Relaxed structures from a DFT study of these cases:
- a parallel bilayer of WS2 in AbA BcB stacking; sites lettered from the bottom, anions in capitals
- a parallel bilayer of WS2 midway between AbA BcB and AbA CaC stacking; sites lettered from the bottom, anions in capitals
- a parallel bilayer of WS2 in AbA AbA stacking; sites lettered from the bottom, anions in capitals
- a parallel bilayer of WS2 sliding from AbA BcB to AbA CaC stacking; sites lettered from the bottom, anions in capitals
- a parallel bilayer of WS2 with its upper layer shifted 1/6 of the cell's long diagonal from AbA AbA stacking; sites lettered from the bottom, anions in capitals
- a parallel bilayer of WS2 with its upper layer shifted 5/12 of the cell's long diagonal from AbA AbA stacking; sites lettered from the bottom, anions in capitals

They can include metastable forms, forms that only their symmetry keeps from distorting, and reference structures, such as a clean host or a free molecule. Many lattices were held, and may come from another functional.

A free-standing sheet (4 S and 2 W atoms), relaxed in r2SCAN+rVV10:
6
Lattice="2.7482 -1.5867 0 2.7482 1.5867 0 0 0 24" pbc="T T F"
S 0 0 7.008
W 1.832 0 8.573
S 0 0 10.138
S 0 0 13.862
W 1.832 0 15.427
S 0 0 16.992

A free-standing sheet (4 S and 2 W atoms), relaxed in r2SCAN+rVV10 with the layers' lateral shift held:
6
Lattice="2.7482 -1.5867 0 2.7482 1.5867 0 0 0 24" pbc="T T F"
S 0.002 0 7.133
W 1.832 0 8.698
S 5.494 0 10.263
S 0.919 0 13.737
W 2.748 0 15.302
S 0.914 0 16.867

A free-standing sheet (4 S and 2 W atoms), relaxed in r2SCAN+rVV10 with the layers' lateral shift held:
6
Lattice="2.7482 -1.5867 0 2.7482 1.5867 0 0 0 24" pbc="T T F"
S 5.495 0 7.274
W 1.832 0 8.838
S 0.001 0 10.403
S 2.289 0 13.597
W 4.122 0 15.162
S 2.291 0 16.726

A free-standing sheet (4 S and 2 W atoms), relaxed in rev-vdW-DF2:
6
Lattice="2.7455 -1.5851 0 2.7455 1.5851 0 0 0 24" pbc="T T F"
S 0 0 7.02
W 1.83 0 8.598
S 0 0 10.178
S 0 0 13.822
W 1.83 0 15.402
S 0 0 16.98

A free-standing sheet (4 S and 2 W atoms), relaxed in rev-vdW-DF2 with the layers' lateral shift held:
6
Lattice="2.7455 -1.5851 0 2.7455 1.5851 0 0 0 24" pbc="T T F"
S 0.002 0 7.137
W 1.831 0 8.715
S 5.488 0 10.295
S 0.918 0 13.705
W 2.745 0 15.285
S 0.913 0 16.863

A free-standing sheet (4 S and 2 W atoms), relaxed in rev-vdW-DF2 with the layers' lateral shift held:
6
Lattice="2.7455 -1.5851 0 2.7455 1.5851 0 0 0 24" pbc="T T F"
S 5.49 0 7.285
W 1.83 0 8.863
S 0.001 0 10.443
S 2.287 0 13.557
W 4.118 0 15.137
S 2.289 0 16.715

A free-standing sheet (4 S and 2 W atoms), relaxed in optB86b-vdW:
6
Lattice="2.7439 -1.5842 0 2.7439 1.5842 0 0 0 24" pbc="T T F"
S 0 0 7.015
W 1.829 0 8.594
S 0 0 10.174
S 0 0 13.826
W 1.829 0 15.406
S 0 0 16.985

A free-standing sheet (4 S and 2 W atoms), relaxed in optB86b-vdW with the layers' lateral shift held:
6
Lattice="2.7439 -1.5842 0 2.7439 1.5842 0 0 0 24" pbc="T T F"
S 0.002 0 7.129
W 1.83 0 8.708
S 5.485 0 10.288
S 0.917 0 13.712
W 2.744 0 15.292
S 0.913 0 16.871

A free-standing sheet (4 S and 2 W atoms), relaxed in optB86b-vdW:
6
Lattice="2.7439 -1.5842 0 2.7439 1.5842 0 0 0 24" pbc="T T F"
S 0 0 7.306
W 1.829 0 8.885
S 0 0 10.466
S 1.829 0 13.535
W 3.659 0 15.114
S 1.829 0 16.694

A free-standing sheet (4 S and 2 W atoms), relaxed in optB86b-vdW with the layers' lateral shift held:
6
Lattice="2.7439 -1.5842 0 2.7439 1.5842 0 0 0 24" pbc="T T F"
S 5.486 0 7.274
W 1.829 0 8.853
S 0.001 0 10.434
S 2.285 0 13.567
W 4.116 0 15.146
S 2.287 0 16.726

A free-standing sheet (4 S and 2 W atoms), relaxed in optB86b-vdW with the layers' lateral shift held:
6
Lattice="2.7439 -1.5842 0 2.7439 1.5842 0 0 0 24" pbc="T T F"
S 0 0 7.249
W 1.829 0 8.828
S 0 0 10.408
S 2.744 0 13.592
W 4.573 0 15.172
S 2.744 0 16.751

A free-standing sheet (4 S and 2 W atoms), relaxed in LDA:
6
Lattice="2.7114 -1.5654 0 2.7114 1.5654 0 0 0 24" pbc="T T F"
S 0 0 7.033
W 1.808 0 8.597
S 0 0 10.163
S 0 0 13.837
W 1.808 0 15.403
S 0 0 16.967

A free-standing sheet (4 S and 2 W atoms), relaxed in LDA with the layers' lateral shift held:
6
Lattice="2.7114 -1.5654 0 2.7114 1.5654 0 0 0 24" pbc="T T F"
S 0.002 0 7.175
W 1.808 0 8.739
S 5.421 0 10.305
S 0.906 0 13.695
W 2.711 0 15.261
S 0.902 0 16.825

A free-standing sheet (4 S and 2 W atoms), relaxed in LDA with the layers' lateral shift held:
6
Lattice="2.7114 -1.5654 0 2.7114 1.5654 0 0 0 24" pbc="T T F"
S 5.421 0 7.361
W 1.808 0 8.925
S 0.001 0 10.491
S 2.259 0 13.509
W 4.067 0 15.075
S 2.26 0 16.64

A free-standing sheet (4 S and 2 W atoms), relaxed in r2SCAN+rVV10 with the layers' lateral shift held:
6
Lattice="2.7482 -1.5867 0 2.7482 1.5867 0 0 0 24" pbc="T T F"
S 2.748 1.584 7.199
W 1.832 0 8.763
S 2.748 -1.584 10.328
S 2.748 0.394 13.672
W 4.58 0.397 15.237
S 2.748 0.399 16.801
